Relaxed structures from a DFT study of the reaction In* + SiF4(g) → [1 Si in In's place, with 1 F adsorbed]* + InF3(g) at a top In atom (originally bonded to 5 O) on bare bixbyite In2O3(111)

They can include metastable forms and reference structures, such as a clean host or a free molecule. Learned potentials proposed many of the starting structures, and made any amorphous part.

A slab (FIn47O72Si), relaxed in r2SCAN+rVV10 with the first 40 atoms held:
121
Lattice="14.3236 0 0 -7.1618 12.4046 0 0 0 27.5" pbc="T T F"
O -0.072 6.263 6
O 1.769 9.211 6
O -1.705 9.331 6
O 3.417 6.011 6.369
O -3.668 6.436 6.37
O 0.243 12.359 6.369
O 10.505 0.03 6.508
O 8.788 2.981 6.468
O 1.933 3.287 6.508
O 5.347 3.3 6.468
O 7.343 6.12 6.468
O 9.039 9.083 6.508
In -0.003 8.268 6.784
In 6.966 1.944 6.857
In 9.152 5.06 6.857
In 5.36 5.396 6.857
In -1.804 5.543 6.966
In 3.259 8.071 6.965
In -1.463 11.191 6.966
In 10.611 2.016 7.104
In 3.6 2.203 7.105
In 1.517 5.307 7.093
In 7.267 8.181 7.105
In -3.327 8.433 7.094
In 1.802 11.065 7.093
In 0.326 2.225 7.333
In -5.4 11.005 7.333
In 5.066 11.575 7.333
O 1.904 0.682 7.372
O 12.775 1.308 7.37
O 6.798 10.41 7.373
O 5.116 0.781 7.595
O 11.085 4.04 7.595
O 5.277 7.579 7.595
O -0.346 4.232 7.854
O 3.665 9.989 7.854
O -3.326 10.585 7.854
O 1.596 7.308 8.069
O -1.633 7.364 8.07
O 0.03 10.133 8.069
O 7.198 2.206 8.972
O 5.482 5.021 8.959
O 8.81 5.153 8.959
O 10.514 1.803 9.231
O 3.53 2.379 9.231
O 7.479 8.199 9.242
O 1.901 4.875 9.274
O -3.919 8.292 9.364
O 1.986 11.644 9.387
O 0.326 1.977 9.482
O -5.592 11.174 9.487
O 5.285 11.68 9.476
In 10.545 3.988 9.744
In 5.358 1.276 9.75
In 12.589 1.355 9.84
In 5.571 7.137 9.775
In 6.867 10.226 9.848
In 2.065 0.865 9.893
In 0.004 4.133 9.976
In 7.18 4.135 9.974
In -3.584 10.326 9.969
In 3.585 10.332 9.982
In 3.778 4.321 10.071
In 1.727 6.901 10.116
In -2.052 7.433 10.117
In 0.317 10.433 10.117
In 8.721 1.14 10.191
In 8.967 6.981 10.193
O -0.335 6.264 10.468
O 1.894 9.003 10.464
O -1.565 9.526 10.475
O -1.94 3.377 10.563
O 5.196 9.055 10.591
O -3.232 12.365 10.574
O 6.84 0.058 10.702
O 10.838 5.877 10.713
O 3.784 6.475 10.695
O 8.882 3.205 10.975
O 7.088 6.057 10.977
O 5.582 3.076 11.115
O 12.776 0.943 11.898
O 7.161 10.51 11.908
O 1.787 1.037 11.989
O 3.071 4.204 11.964
O 0.265 4.036 12.093
O -3.814 10.086 12.087
O 3.493 10.653 12.137
O 9.194 7.466 12.349
O 9.017 0.705 12.418
O 1.458 6.99 12.487
In -0.367 6.019 12.625
O -1.928 7.576 12.58
In 2.11 9.043 12.603
In -1.756 9.652 12.61
O 0.364 10.248 12.569
In 7.043 0.07 12.817
Si 5.448 3.081 12.809
In 10.707 6.067 12.844
In -3.759 12.296 12.803
In -1.483 2.947 12.878
In 3.433 6.01 12.912
In 5.357 9.524 12.858
In 11.106 0.16 13.002
In 8.647 9.453 12.983
In 8.994 2.867 13.061
In 1.875 2.955 13.092
In 7.291 6.194 13.062
In 0.071 0.019 13.184
O 4.193 2.12 13.259
O 6.865 2.263 13.269
O 5.573 4.697 13.251
O 3.826 8.056 13.359
O 8.954 4.936 13.477
O -1.984 4.962 13.456
O -1.874 11.599 13.452
O 10.927 2.22 13.571
O 6.902 8.193 13.552
O -5.381 11.352 13.917
O 5.447 11.412 13.935
O 0.153 2.022 13.961
F 2.308 4.787 14.332

A slab (FIn47O72Si), relaxed in r2SCAN+rVV10 with the first 40 atoms held:
121
Lattice="14.3236 0 0 -7.1618 12.4046 0 0 0 27.5" pbc="T T F"
O -0.072 6.263 6
O 1.769 9.211 6
O -1.705 9.331 6
O 3.417 6.011 6.369
O -3.668 6.436 6.37
O 0.243 12.359 6.369
O 10.505 0.03 6.508
O 8.788 2.981 6.468
O 1.933 3.287 6.508
O 5.347 3.3 6.468
O 7.343 6.12 6.468
O 9.039 9.083 6.508
In -0.003 8.268 6.784
In 6.966 1.944 6.857
In 9.152 5.06 6.857
In 5.36 5.396 6.857
In -1.804 5.543 6.966
In 3.259 8.071 6.965
In -1.463 11.191 6.966
In 10.611 2.016 7.104
In 3.6 2.203 7.105
In 1.517 5.307 7.093
In 7.267 8.181 7.105
In -3.327 8.433 7.094
In 1.802 11.065 7.093
In 0.326 2.225 7.333
In -5.4 11.005 7.333
In 5.066 11.575 7.333
O 1.904 0.682 7.372
O 12.775 1.308 7.37
O 6.798 10.41 7.373
O 5.116 0.781 7.595
O 11.085 4.04 7.595
O 5.277 7.579 7.595
O -0.346 4.232 7.854
O 3.665 9.989 7.854
O -3.326 10.585 7.854
O 1.596 7.308 8.069
O -1.633 7.364 8.07
O 0.03 10.133 8.069
O 8.794 5.137 8.95
O 7.173 2.212 8.981
O 5.426 5.002 8.951
O 10.51 1.813 9.238
O 3.51 2.382 9.245
O 7.473 8.195 9.225
O 1.909 4.864 9.312
O -3.911 8.291 9.316
O 1.986 11.645 9.403
O 0.325 1.976 9.48
O -5.596 11.149 9.478
O 5.302 11.667 9.485
In 5.345 1.27 9.746
In 5.586 7.135 9.741
In 2.062 0.824 9.82
In 12.584 1.347 9.848
In 10.546 4.016 9.775
In 6.888 10.205 9.909
In -0.015 4.135 9.967
In 7.146 4.137 9.961
In -3.585 10.303 9.966
In 3.595 10.335 9.991
In 3.752 4.299 10.15
In 1.715 6.907 10.109
In 8.974 6.96 10.121
In -2.058 7.431 10.125
In 0.312 10.441 10.122
In 8.719 1.153 10.199
O -0.307 6.263 10.455
O 1.895 8.994 10.481
O -1.564 9.547 10.466
O -1.938 3.37 10.565
O 5.196 9.038 10.61
O -3.238 12.356 10.554
O 6.84 0.081 10.707
O 10.848 5.894 10.741
O 3.789 6.475 10.668
O 8.855 3.216 10.97
O 6.999 6.019 10.958
O 5.484 3.122 11.119
O 1.758 0.947 11.913
O 12.769 0.947 11.909
O 7.222 10.45 11.971
O 0.254 4.024 12.091
O 2.967 4.343 12.147
O 9.047 7.463 12.135
O -3.809 10.08 12.078
O 3.49 10.674 12.138
O 8.993 0.753 12.449
O -1.866 7.606 12.468
In -0.373 6.037 12.6
O 1.502 6.979 12.578
In 2.1 9.074 12.616
In -1.765 9.664 12.622
O 0.361 10.272 12.571
In 7.03 0.103 12.82
Si 5.39 3.12 12.817
In 3.648 6.171 12.783
In -3.789 12.215 12.779
In 1.838 2.797 12.921
In -1.519 2.986 12.874
In 5.421 9.548 12.884
In 11.093 0.179 13.007
In -3.645 6.32 12.979
In 7.349 6.258 13.018
In 8.997 2.936 13.059
O 4.109 2.167 13.237
O 5.491 4.75 13.248
In 8.771 9.341 13.167
In -7.098 12.367 13.183
O 6.808 2.322 13.253
O -2.011 5.027 13.422
O 3.858 8.135 13.384
O -1.879 11.626 13.445
O 8.961 4.989 13.482
O 10.919 2.241 13.572
O 6.903 8.187 13.649
O 0.166 2.004 13.926
O -5.37 11.356 13.946
O 5.432 11.429 13.952
F -4.088 8.041 14.308

A slab (FIn47O72Si), relaxed in r2SCAN+rVV10 with the first 40 atoms held:
121
Lattice="14.3236 0 0 -7.1618 12.4046 0 0 0 27.5" pbc="T T F"
O -0.072 6.263 6
O 1.769 9.211 6
O -1.705 9.331 6
O 3.417 6.011 6.369
O -3.668 6.436 6.37
O 0.243 12.359 6.369
O 10.505 0.03 6.508
O 8.788 2.981 6.468
O 1.933 3.287 6.508
O 5.347 3.3 6.468
O 7.343 6.12 6.468
O 9.039 9.083 6.508
In -0.003 8.268 6.784
In 6.966 1.944 6.857
In 9.152 5.06 6.857
In 5.36 5.396 6.857
In -1.804 5.543 6.966
In 3.259 8.071 6.965
In -1.463 11.191 6.966
In 10.611 2.016 7.104
In 3.6 2.203 7.105
In 1.517 5.307 7.093
In 7.267 8.181 7.105
In -3.327 8.433 7.094
In 1.802 11.065 7.093
In 0.326 2.225 7.333
In -5.4 11.005 7.333
In 5.066 11.575 7.333
O 1.904 0.682 7.372
O 12.775 1.308 7.37
O 6.798 10.41 7.373
O 5.116 0.781 7.595
O 11.085 4.04 7.595
O 5.277 7.579 7.595
O -0.346 4.232 7.854
O 3.665 9.989 7.854
O -3.326 10.585 7.854
O 1.596 7.308 8.069
O -1.633 7.364 8.07
O 0.03 10.133 8.069
O 8.789 5.157 8.939
O 7.181 2.239 8.96
O 5.456 5.013 8.952
O 10.516 1.808 9.233
O 3.509 2.385 9.247
O 7.484 8.205 9.237
O 1.912 4.866 9.316
O -3.925 8.287 9.349
O 1.987 11.657 9.378
O 0.334 1.982 9.485
O -5.589 11.138 9.482
O 5.273 11.679 9.48
In 5.34 1.292 9.734
In 10.534 3.978 9.732
In 5.605 7.143 9.737
In 2.062 0.815 9.83
In 12.596 1.355 9.844
In 6.851 10.228 9.844
In 7.164 4.15 9.949
In -0.016 4.161 9.987
In -3.546 10.299 9.988
In 3.557 10.319 10.007
In 3.765 4.307 10.14
In 1.72 6.906 10.115
In -2.067 7.434 10.122
In 0.316 10.464 10.12
In 8.711 1.158 10.177
In 8.968 6.972 10.173
O -0.336 6.274 10.473
O 1.885 8.987 10.494
O -1.548 9.528 10.493
O -1.939 3.379 10.569
O 3.838 6.46 10.648
O 5.186 9.045 10.59
O -3.232 12.35 10.554
O 6.826 0.139 10.666
O 10.801 5.844 10.683
O 8.859 3.225 10.959
O 7.078 6.056 10.969
O 5.511 3.14 11.112
O 1.786 0.935 11.929
O 12.784 0.955 11.903
O 7.146 10.513 11.904
O 0.29 4.065 12.106
O -3.78 10.041 12.112
O 3.074 4.305 12.166
O 3.458 10.656 12.158
O 9.161 7.444 12.335
O 9.003 0.767 12.416
O 1.596 6.874 12.384
O -2.061 7.535 12.386
O 0.413 10.455 12.359
In -0.354 6.161 12.654
In 1.95 9.027 12.677
In -1.605 9.576 12.679
In 7.008 0.126 12.778
Si 5.408 3.126 12.807
In 10.716 6.045 12.811
In 3.654 6.189 12.755
In -3.756 12.173 12.778
In 1.863 2.806 12.903
In -1.468 2.986 12.866
In 5.321 9.569 12.853
In 11.086 0.18 12.982
In 8.998 2.884 13.043
In 7.338 6.228 13.045
In 8.642 9.438 12.959
O 4.153 2.147 13.24
O 6.825 2.319 13.246
In -7.112 12.396 13.181
O 5.556 4.758 13.251
O 3.785 8.147 13.409
O 10.944 2.254 13.549
O 8.966 4.938 13.486
O -1.931 5.006 13.465
O 6.866 8.206 13.533
O -1.856 11.57 13.453
F -0.022 8.377 13.847
O 0.195 2.012 13.927
O -5.401 11.327 13.915
O 5.427 11.44 13.943

A slab (FIn47O72Si), relaxed in r2SCAN+rVV10 with the first 40 atoms held:
121
Lattice="14.3236 0 0 -7.1618 12.4046 0 0 0 27.5" pbc="T T F"
O -0.072 6.263 6
O 1.769 9.211 6
O -1.705 9.331 6
O 3.417 6.011 6.369
O -3.668 6.436 6.37
O 0.243 12.359 6.369
O 10.505 0.03 6.508
O 8.788 2.981 6.468
O 1.933 3.287 6.508
O 5.347 3.3 6.468
O 7.343 6.12 6.468
O 9.039 9.083 6.508
In -0.003 8.268 6.784
In 6.966 1.944 6.857
In 9.152 5.06 6.857
In 5.36 5.396 6.857
In -1.804 5.543 6.966
In 3.259 8.071 6.965
In -1.463 11.191 6.966
In 10.611 2.016 7.104
In 3.6 2.203 7.105
In 1.517 5.307 7.093
In 7.267 8.181 7.105
In -3.327 8.433 7.094
In 1.802 11.065 7.093
In 0.326 2.225 7.333
In -5.4 11.005 7.333
In 5.066 11.575 7.333
O 1.904 0.682 7.372
O 12.775 1.308 7.37
O 6.798 10.41 7.373
O 5.116 0.781 7.595
O 11.085 4.04 7.595
O 5.277 7.579 7.595
O -0.346 4.232 7.854
O 3.665 9.989 7.854
O -3.326 10.585 7.854
O 1.596 7.308 8.069
O -1.633 7.364 8.07
O 0.03 10.133 8.069
O 8.791 5.159 8.939
O 7.18 2.243 8.958
O 5.455 5.015 8.953
O 10.515 1.808 9.233
O 3.509 2.387 9.247
O 7.484 8.206 9.237
O 1.913 4.867 9.317
O -3.924 8.287 9.349
O 1.987 11.658 9.377
O 0.334 1.978 9.485
O -5.589 11.137 9.482
O 5.272 11.679 9.479
In 5.339 1.296 9.732
In 10.536 3.98 9.733
In 5.604 7.144 9.738
In 2.063 0.813 9.83
In 12.594 1.354 9.844
In 6.852 10.229 9.844
In 7.164 4.153 9.948
In -0.015 4.155 9.986
In -3.545 10.298 9.988
In 3.554 10.318 10.008
In 3.766 4.308 10.141
In 1.717 6.908 10.115
In -2.064 7.434 10.123
In 0.314 10.468 10.119
In 8.711 1.16 10.175
In 8.969 6.973 10.174
O -0.337 6.268 10.469
O 1.881 8.987 10.497
O -1.547 9.526 10.494
O -1.938 3.377 10.567
O 3.835 6.464 10.649
O 5.184 9.046 10.591
O -3.231 12.348 10.553
O 6.825 0.145 10.662
O 10.805 5.846 10.684
O 8.861 3.229 10.959
O 7.079 6.058 10.968
O 5.511 3.144 11.113
O 1.79 0.933 11.93
O 12.784 0.953 11.902
O 7.148 10.511 11.903
O 0.293 4.055 12.103
O -3.779 10.037 12.113
O 3.072 4.31 12.168
O 3.456 10.656 12.159
O 9.164 7.443 12.335
O 0.414 10.47 12.348
O 9.004 0.771 12.411
O 1.586 6.877 12.39
O -2.046 7.533 12.396
In -0.353 6.14 12.646
In 1.942 9.033 12.683
In -1.596 9.578 12.683
In 7.005 0.134 12.774
Si 5.409 3.131 12.809
In 10.72 6.046 12.811
In 3.646 6.196 12.755
In -3.757 12.164 12.776
In 1.872 2.802 12.907
In -1.465 2.978 12.867
In 5.32 9.568 12.853
In 11.085 0.179 12.982
In 9.002 2.885 13.042
In 7.338 6.225 13.045
In 8.642 9.434 12.96
O 4.153 2.156 13.244
O 6.825 2.321 13.246
In -7.112 12.394 13.182
O 5.56 4.761 13.253
O 3.779 8.15 13.411
O 8.969 4.938 13.487
O -1.932 4.996 13.462
O 6.865 8.203 13.531
O -1.857 11.573 13.453
O 10.946 2.249 13.552
O 0.2 2.008 13.928
F -0.003 8.427 13.861
O -5.402 11.324 13.916
O 5.428 11.439 13.941
